Relaxed surfaces of BaY2O4 (Pnma)

Miller indices refer to the conventional cell with roughly a = 10.4 Å, b = 3.5 Å, c = 12.1 Å. A slab's termination, or an adsorbate's site, needn't be the most stable one. Unless it was free, the lattice is the bulk crystal's, which may come from another functional.

A (001) slab with F added as an adsorbate (8 Ba, 1 F, 32 O and 16 Y atoms, net moment 1 μB), relaxed in r2SCAN with the first 40 atoms held:
57
Lattice="6.9103 0 0 0 10.4118 0 0 0 27.1257" pbc="T T F"
O 0.864 5.242 6.934
O 4.319 5.242 6.934
Ba 0.864 7.608 7.543
Ba 4.319 7.608 7.543
O 2.591 2.164 7.721
O 6.047 2.164 7.721
Y 2.591 4.395 7.946
Y 6.047 4.395 7.946
Y 0.864 0.882 8.045
Y 4.319 0.882 8.045
O 2.591 9.66 8.158
O 6.047 9.66 8.158
O 2.591 6.498 9.169
O 6.047 6.498 9.169
O 0.864 4.011 9.629
O 4.319 4.011 9.629
O 0.864 0.66 10.155
O 4.319 0.66 10.155
Y 2.591 9.562 10.59
Y 6.047 9.562 10.59
Y 0.864 5.975 10.683
Y 4.319 5.975 10.683
Ba 2.591 2.628 11.05
Ba 6.047 2.628 11.05
O 0.864 8.227 11.22
O 4.319 8.227 11.22
O 2.591 5.371 12.011
O 6.047 5.371 12.011
O 2.591 0.165 12.615
O 6.047 0.165 12.615
O 0.864 3.021 13.405
O 4.319 3.021 13.405
Ba 2.591 7.834 13.575
Ba 6.047 7.834 13.575
Y 0.864 0.769 13.943
Y 4.319 0.769 13.943
Y 2.591 4.356 14.036
Y 6.047 4.356 14.036
O 0.864 5.866 14.471
O 4.319 5.866 14.471
O 4.319 9.215 15.018
O 0.864 9.253 15.075
O 2.596 1.218 15.489
O 6.041 1.218 15.489
O 2.67 4.375 16.331
O 5.973 4.373 16.33
Y 4.321 6.012 16.569
Y 2.659 9.539 16.621
Y 5.98 9.539 16.621
Y 0.865 6.029 16.709
O 2.605 7.352 16.837
O 6.035 7.352 16.839
Ba 4.323 2.384 17.091
Ba 0.868 2.639 17.136
O 0.865 0.037 17.737
O 4.32 10.357 17.718
F 0.865 4.784 18.535

A (001) slab with F added as an adsorbate (8 Ba, 1 F, 32 O and 16 Y atoms, net moment 1 μB), relaxed in r2SCAN with the first 40 atoms held:
57
Lattice="6.9103 0 0 0 10.4118 0 0 0 27.1257" pbc="T T F"
O 0.864 5.242 6.934
O 4.319 5.242 6.934
Ba 0.864 7.608 7.543
Ba 4.319 7.608 7.543
O 2.591 2.164 7.721
O 6.047 2.164 7.721
Y 2.591 4.395 7.946
Y 6.047 4.395 7.946
Y 0.864 0.882 8.045
Y 4.319 0.882 8.045
O 2.591 9.66 8.158
O 6.047 9.66 8.158
O 2.591 6.498 9.169
O 6.047 6.498 9.169
O 0.864 4.011 9.629
O 4.319 4.011 9.629
O 0.864 0.66 10.155
O 4.319 0.66 10.155
Y 2.591 9.562 10.59
Y 6.047 9.562 10.59
Y 0.864 5.975 10.683
Y 4.319 5.975 10.683
Ba 2.591 2.628 11.05
Ba 6.047 2.628 11.05
O 0.864 8.227 11.22
O 4.319 8.227 11.22
O 2.591 5.371 12.011
O 6.047 5.371 12.011
O 2.591 0.165 12.615
O 6.047 0.165 12.615
O 0.864 3.021 13.405
O 4.319 3.021 13.405
Ba 2.591 7.834 13.575
Ba 6.047 7.834 13.575
Y 0.864 0.769 13.943
Y 4.319 0.769 13.943
Y 2.591 4.356 14.036
Y 6.047 4.356 14.036
O 0.864 5.866 14.471
O 4.319 5.866 14.471
O 4.332 9.195 14.995
O 0.848 9.212 15.05
O 2.584 1.17 15.454
O 6.049 1.211 15.497
O 6.058 4.459 16.336
O 2.586 4.446 16.45
Y 4.328 6.007 16.587
Y 0.859 6.073 16.574
Y 2.666 9.538 16.591
Y 5.971 9.544 16.622
O 2.609 7.344 16.823
O 6.033 7.35 16.869
Ba 0.837 2.54 17.152
Ba 4.34 2.374 17.323
O 4.302 10.305 17.717
O 0.879 10.364 17.706
F 6.116 2.906 18.957

A (410) slab (20 Ba, 80 O and 40 Y atoms), relaxed in r2SCAN:
140
Lattice="12.1266 0 0 0 17.3037 0 0 0 25.4659" pbc="T T F"
Ba 5.65 2.421 7.55
Ba 0.414 11.073 7.55
O 6.027 4.753 7.966
O 0.036 13.405 7.966
O 3.229 6.879 8.059
O 2.834 15.531 8.059
O 7.916 1.945 8.468
O 0.604 8.593 8.512
O 10.274 10.597 8.468
O 5.46 17.245 8.512
Y 4.51 8.448 8.623
Y 1.554 17.1 8.623
O 11.067 6.151 8.652
Y 1.199 6.331 8.692
Y 10.525 8.394 8.739
O 7.123 14.803 8.652
Y 4.865 14.983 8.692
Y 7.665 17.045 8.739
Ba 10.684 3.523 8.843
Ba 7.506 12.174 8.843
O 1.624 4.167 8.904
O 4.439 12.819 8.904
O 12.083 1.387 9.141
Y 7.289 5.987 9.07
O 6.107 10.039 9.141
Y 10.901 14.639 9.07
O 8.519 7.756 9.321
O 9.671 16.408 9.321
Ba 4.035 4.939 9.714
Ba 2.028 13.591 9.714
O 5.696 7.218 9.957
O 0.368 15.87 9.957
O 2.685 0.802 10.073
O 3.378 9.454 10.073
O 5.303 2.586 10.43
O 0.76 11.238 10.43
Y 1.369 2.629 10.483
Y 4.694 11.28 10.483
Y 7.576 2.551 10.613
O 8.077 4.751 10.609
Y 10.614 11.202 10.613
O 10.113 13.403 10.609
Y 4.839 0.363 10.658
Y 1.224 9.015 10.658
O 7.13 0.231 10.802
Y 10.928 0.236 10.796
O 1.722 6.776 10.818
Y 7.262 8.888 10.796
O 11.06 8.883 10.802
O 4.341 15.428 10.818
O 9.601 1.914 11.342
O 11.842 4.139 11.264
Ba 10.273 6.265 11.284
O 8.589 10.566 11.342
O 6.348 12.79 11.264
Ba 7.917 14.917 11.284
O 2.649 3.646 11.99
O 3.414 12.298 11.99
O 0.305 1.362 12.103
O 5.758 10.013 12.103
Ba 4.133 7.756 12.167
Ba 1.93 16.408 12.167
Y 4.744 3.064 12.648
O 5.153 5.305 12.647
Y 1.265 5.351 12.565
O 7.83 7.462 12.563
Y 1.319 11.716 12.648
O 0.91 13.957 12.647
Y 4.798 14.002 12.565
O 10.36 16.114 12.563
O 6.973 2.974 12.819
Y 7.383 5.215 12.818
O 11.217 11.626 12.819
Y 10.807 13.867 12.818
O 4.296 0.817 12.903
Y 10.861 2.929 12.901
O 1.767 9.468 12.903
Y 7.329 11.58 12.901
Ba 7.993 0.523 13.299
Ba 10.197 9.175 13.299
O 11.822 6.917 13.363
O 6.368 15.569 13.363
O 9.477 4.633 13.476
O 8.713 13.285 13.476
O 2.525 6.365 14.124
O 3.538 15.016 14.124
Ba 1.853 2.014 14.182
O 0.285 4.141 14.202
Ba 4.21 10.666 14.182
O 5.779 12.792 14.202
O 10.404 1.503 14.648
O 7.786 10.155 14.648
Y 1.198 8.043 14.67
O 4.996 8.048 14.663
O 1.067 16.7 14.663
Y 4.865 16.695 14.67
Y 7.287 7.916 14.808
Y 10.903 16.568 14.808
O 4.05 3.528 14.857
Y 4.551 5.728 14.852
O 2.013 12.18 14.857
Y 1.513 14.38 14.852
O 6.824 5.693 15.036
Y 10.758 5.65 14.983
Y 7.432 14.302 14.983
O 11.366 14.345 15.036
O 9.442 7.477 15.393
O 8.748 16.129 15.393
O 6.431 1.061 15.508
O 11.759 9.712 15.508
Ba 8.091 3.34 15.752
Ba 10.099 11.991 15.752
O 3.608 0.523 16.145
O 2.456 9.175 16.145
O 0.043 6.892 16.325
O 6.02 15.543 16.325
Y 4.837 2.292 16.396
Y 1.226 10.944 16.396
O 10.503 4.112 16.562
Ba 1.443 4.756 16.623
O 7.687 12.764 16.562
Ba 4.62 13.408 16.623
Y 4.461 8.537 16.727
Y 1.602 17.189 16.727
Y 10.928 1.948 16.774
O 1.06 2.128 16.814
Y 10.573 8.483 16.843
Y 7.262 10.6 16.774
O 5.003 10.78 16.814
Y 7.617 17.135 16.843
O 4.21 6.334 16.998
O 6.667 8.338 16.954
O 1.853 14.986 16.998
O 11.523 16.99 16.954
O 8.898 1.4 17.407
O 9.292 10.052 17.407
O 6.1 3.526 17.5
O 12.09 12.178 17.5
Ba 6.477 5.858 17.916
Ba 11.713 14.51 17.916
